Relaxed surfaces of Ag2S5Cs12 (I4/mmm)

Miller indices refer to the conventional cell with roughly a = 5.9 Å, c = 50.3 Å. A slab's termination, or an adsorbate's site, needn't be the most stable one. Unless it was free, the lattice is the bulk crystal's, which may come from another functional.

A (107) slab (6 Ag, 36 Cs and 15 S atoms), relaxed in r2SCAN with the first 19 atoms held:
57
Lattice="5.806 0 0 -2.903 32.381 0 0 0 29.1728" pbc="T T F"
Cs 2.903 27.677 12.71
Cs 2.903 0.31 13.023
Cs 0 5.294 13.312
Ag 2.903 24.092 13.549
Cs 2.903 10.279 13.601
Cs 0 15.262 13.889
S 0 29.286 14.007
Cs 2.903 20.276 14.202
S 0 1.891 14.297
S 2.903 6.875 14.586
S 0 11.86 14.875
Cs 0 25.856 14.971
S 2.903 16.846 15.166
Cs 2.903 30.87 15.283
Cs 2.903 3.472 15.572
Ag 0 22.04 15.624
Cs 0 8.457 15.861
Cs 2.903 13.441 16.15
Cs 0 18.455 16.462
Cs 2.903 31.549 8.071
Cs 2.903 3.99 8.477
Cs 0 8.923 8.795
Cs 2.903 13.901 9.083
Ag 2.903 27.46 9.248
S 2.903 0.605 9.44
Cs 0 18.904 9.427
Cs 2.903 23.804 9.377
Ag 0 26.272 9.646
S 0 5.534 9.79
S 2.903 10.498 10.082
S 0 15.477 10.376
Cs 0 29.623 10.503
S 2.903 20.489 10.727
Cs 0 2.162 10.794
Cs 2.903 7.113 11.073
Cs 0 12.087 11.354
Cs 2.903 17.065 11.649
Cs 0 22.312 11.839
Cs 2.903 23.82 17.334
Cs 0 29.067 17.524
Cs 0 1.664 17.819
Cs 2.903 6.638 18.1
Cs 0 11.589 18.379
S 0 25.643 18.446
Cs 2.903 16.509 18.67
S 2.903 30.655 18.797
S 2.903 3.253 19.091
S 0 8.217 19.383
Ag 2.903 19.86 19.527
S 2.903 13.146 19.732
Cs 2.903 27.228 19.746
Cs 0 22.328 19.796
Ag 0 18.672 19.925
Cs 0 32.231 20.09
Cs 0 4.828 20.378
Cs 2.903 9.761 20.695
Cs 0 14.583 21.101

A (103) slab (4 Ag, 24 Cs and 10 S atoms), relaxed in r2SCAN with the first 15 atoms held:
38
Lattice="5.806 0 0 -2.903 26.6727 0 0 0 27.4347" pbc="T T F"
S 2.903 2.891 11.676
Ag 0 12.054 11.77
Cs 0 4.811 12.339
Cs 0 22.857 12.431
Cs 2.903 14.195 12.51
S 2.903 24.777 13.094
Cs 0 8.686 13.678
Cs 2.903 0.024 13.757
Cs 2.903 18.071 13.848
Ag 2.903 10.827 14.417
S 0 19.99 14.511
Cs 2.903 3.863 15.083
Cs 2.903 21.909 15.175
Cs 0 13.247 15.254
S 0 5.785 15.747
Cs 0 10.334 8.273
Cs 2.903 19.716 8.365
Ag 2.903 12.494 8.909
S 0 21.614 9.239
Cs 0 15.207 9.367
Cs 2.903 5.674 9.58
Cs 2.903 23.446 9.649
S 0 7.612 10.277
S 2.903 16.989 10.506
Cs 2.903 9.55 11.015
Cs 0 1.045 11.068
Cs 0 18.853 11.21
S 2.903 15.216 15.943
Cs 2.903 25.919 16.414
Cs 0 17.085 16.54
Cs 2.903 7.594 16.83
S 2.903 1.125 17.148
Ag 0 10.312 17.377
Cs 0 3.017 17.878
Cs 2.903 12.486 17.961
Cs 0 21.342 17.96
S 2.903 23.16 18.37
Cs 0 25.07 19.266

A (001) slab (2 Ag, 12 Cs and 5 S atoms), relaxed in r2SCAN:
19
Lattice="5.806 0 0 0 5.806 0 0 0 41.2954" pbc="T T F"
Ag 0 0 8.451
Cs 2.903 0 10.511
Cs 0 2.903 10.511
S 2.903 2.903 12.528
Cs 2.903 0 14.565
Cs 0 2.903 14.565
S 0 0 16.594
Cs 2.903 0 18.621
Cs 0 2.903 18.621
S 2.903 2.903 20.648
Cs 2.903 0 22.674
Cs 0 2.903 22.674
S 0 0 24.702
Cs 2.903 0 26.73
Cs 0 2.903 26.73
S 2.903 2.903 28.767
Cs 2.903 0 30.784
Cs 0 2.903 30.784
Ag 0 0 32.845
